Relaxed structures from a DFT study of the aqueous cleavage of the In-N bond of InCl2(H2O)-NH2 (a cluster model of InN) by acid hydrolysis with H3O⁺; 3 further explicit waters, hydrolysis

They can include metastable forms and fragments. Learned potentials proposed many of the starting structures.

The reactants' complex (2 Cl, 13 H, 1 In, 1 N and 5 O atoms, charge +1, singlet), relaxed in B3LYP-D4 in a continuum of water:
22
pbc="F F F"
O -1.215 1.333 -0.403
In 0.418 0.025 -1.348
Cl 0.194 1.435 -3.357
Cl 2.34 -1.381 -1.979
N -1.18 -1.468 -1.907
O -2.075 -0.181 1.665
O 1.816 1.52 -0.359
O 2.464 0.266 1.957
O 0.371 -0.992 0.692
H -1.677 0.869 0.342
H -1.907 1.609 -1.027
H -2.104 -1.029 -1.964
H -1.242 -2.221 -1.216
H -2.17 0.23 2.539
H 1.098 -0.655 1.268
H -2.847 -0.761 1.565
H 2.137 1.178 0.515
H 1.382 2.369 -0.169
H -0.993 -1.902 -2.815
H 2.326 0.718 2.805
H -0.47 -0.801 1.171
H 3.333 -0.161 2.028

The products' complex (2 Cl, 13 H, 1 In, 1 N and 5 O atoms, charge +1, singlet), relaxed in B3LYP-D4 in a continuum of water:
22
pbc="F F F"
O 2.029 2.205 -1.98
In 1.403 1.156 0.017
Cl 0.35 3.156 0.861
Cl 3.737 0.873 0.533
N -0.302 -2.575 -0.172
O 0.284 -0.12 -1.169
O -2.312 0.447 -0.648
O -1.749 -0.837 1.66
O 0.794 -0.114 1.789
H 1.268 2.486 -2.516
H 2.576 3.002 -1.872
H -0.925 -2.32 0.612
H -0.805 -3.172 -0.836
H 0.546 -0.057 -2.101
H 1.029 0.265 2.651
H 0.513 -3.083 0.188
H -1.369 0.307 -0.931
H -2.416 1.407 -0.578
H 0.002 -1.67 -0.639
H -2.359 -0.715 2.403
H -0.185 -0.336 1.83
H -2.109 -0.307 0.9
